Relaxed crystal structures

SrCuO2(O2) (P-1), relaxed in r2SCAN+U:
{"group": "P-1", "cell": {"a": 4.5, "b": 5.668, "c": 6.435, "alpha": 76.51, "beta": 87.47, "gamma": 86.03}, "sites": [["Sr", "2i", 0.2175, 0.0704, 0.2146], ["Cu", "2i", 0.1938, 0.3976, 0.6546], ["O", "2i", 0.0702, 0.7076, 0.5101], ["O", "2i", 0.2688, 0.0999, 0.8155], ["O", "2i", 0.2901, 0.5966, 0.1183], ["O", "2i", 0.493, 0.5381, 0.7802]]}

Na3Cu2FeO6 (C2/m), relaxed in r2SCAN+U:
{"group": "C2/m", "cell": {"a": 5.835, "b": 8.439, "c": 5.819, "beta": 115.24}, "sites": [["Fe", "2a", 0, 0, 0], ["Cu", "4g", 0, 0.3336, 0], ["Na", "2d", 0, 0.5, 0.5], ["Na", "4h", 0, 0.1686, 0.5], ["O", "4i", 0.7079, 0, 0.1901], ["O", "8j", 0.1889, 0.1731, 0.2175]]}

Na3Cu2FeO6 (C2/m), relaxed in r2SCAN+U:
{"group": "C2/m", "cell": {"a": 5.177, "b": 8.967, "c": 5.565, "beta": 108.04}, "sites": [["Fe", "2a", 0, 0, 0], ["Cu", "4g", 0, 0.3334, 0], ["Na", "2d", 0, 0.5, 0.5], ["Na", "4h", 0, 0.1689, 0.5], ["O", "4i", 0.7318, 0, 0.2034], ["O", "8j", 0.2354, 0.1679, 0.2023]]}

Na4Cu3FeO8 (P-1), relaxed in r2SCAN+U:
{"group": "P-1", "cell": {"a": 6.516, "b": 6.591, "c": 8.331, "alpha": 94.71, "beta": 92.87, "gamma": 101.14}, "sites": [["Na", "1a", 0, 0, 0], ["Na", "1c", 0, 0.5, 0], ["Na", "1f", 0.5, 0, 0.5], ["Na", "1h", 0.5, 0.5, 0.5], ["Na", "2i", 0.247, 0.2502, 0.2496], ["Na", "2i", 0.2483, 0.7461, 0.2529], ["Cu", "1b", 0, 0, 0.5], ["Cu", "1e", 0.5, 0.5, 0], ["Cu", "2i", 0.2475, 0.2543, 0.7495], ["Cu", "2i", 0.2536, 0.7522, 0.7524], ["Fe", "1d", 0.5, 0, 0], ["Fe", "1g", 0, 0.5, 0.5], ["O", "2i", 0.0033, 0.0426, 0.7217], ["O", "2i", 0.0135, 0.5512, 0.7367], ["O", "2i", 0.1934, 0.2501, 0.5208], ["O", "2i", 0.2568, 0.8007, 0.9769], ["O", "2i", 0.2594, 0.7132, 0.5319], ["O", "2i", 0.2996, 0.2562, 0.9779], ["O", "2i", 0.4967, 0.4611, 0.7785], ["O", "2i", 0.4974, 0.9574, 0.7784]]}

Na3Cu2GaO6 (C2/m), relaxed in r2SCAN:
{"group": "C2/m", "cell": {"a": 5.922, "b": 8.348, "c": 5.845, "beta": 116.2}, "sites": [["Ga", "2a", 0, 0, 0], ["Cu", "4g", 0, 0.3326, 0], ["Na", "2d", 0, 0.5, 0.5], ["Na", "4h", 0, 0.1691, 0.5], ["O", "4i", 0.701, 0, 0.1938], ["O", "8j", 0.1843, 0.1711, 0.2171]]}

Na4Cu3FeO8 (P-1), relaxed in r2SCAN+U:
{"group": "P-1", "cell": {"a": 6.182, "b": 6.519, "c": 10.196, "alpha": 80.53, "beta": 72.92, "gamma": 62.81}, "sites": [["Na", "1a", 0, 0, 0], ["Na", "1e", 0.5, 0.5, 0], ["Na", "1f", 0.5, 0, 0.5], ["Na", "1g", 0, 0.5, 0.5], ["Na", "2i", 0.0178, 0.2155, 0.7433], ["Na", "2i", 0.4878, 0.2673, 0.2502], ["Cu", "1b", 0, 0, 0.5], ["Cu", "1c", 0, 0.5, 0], ["Cu", "2i", 0.0078, 0.7378, 0.7492], ["Cu", "2i", 0.4938, 0.7623, 0.25], ["Fe", "1d", 0.5, 0, 0], ["Fe", "1h", 0.5, 0.5, 0.5], ["O", "2i", 0.1798, 0.1632, 0.3772], ["O", "2i", 0.1817, 0.6483, 0.8857], ["O", "2i", 0.2193, 0.3431, 0.1118], ["O", "2i", 0.235, 0.8213, 0.6184], ["O", "2i", 0.3087, 0.6152, 0.3573], ["O", "2i", 0.32, 0.3285, 0.6226], ["O", "2i", 0.3214, 0.8482, 0.1119], ["O", "2i", 0.3257, 0.0842, 0.8666]]}
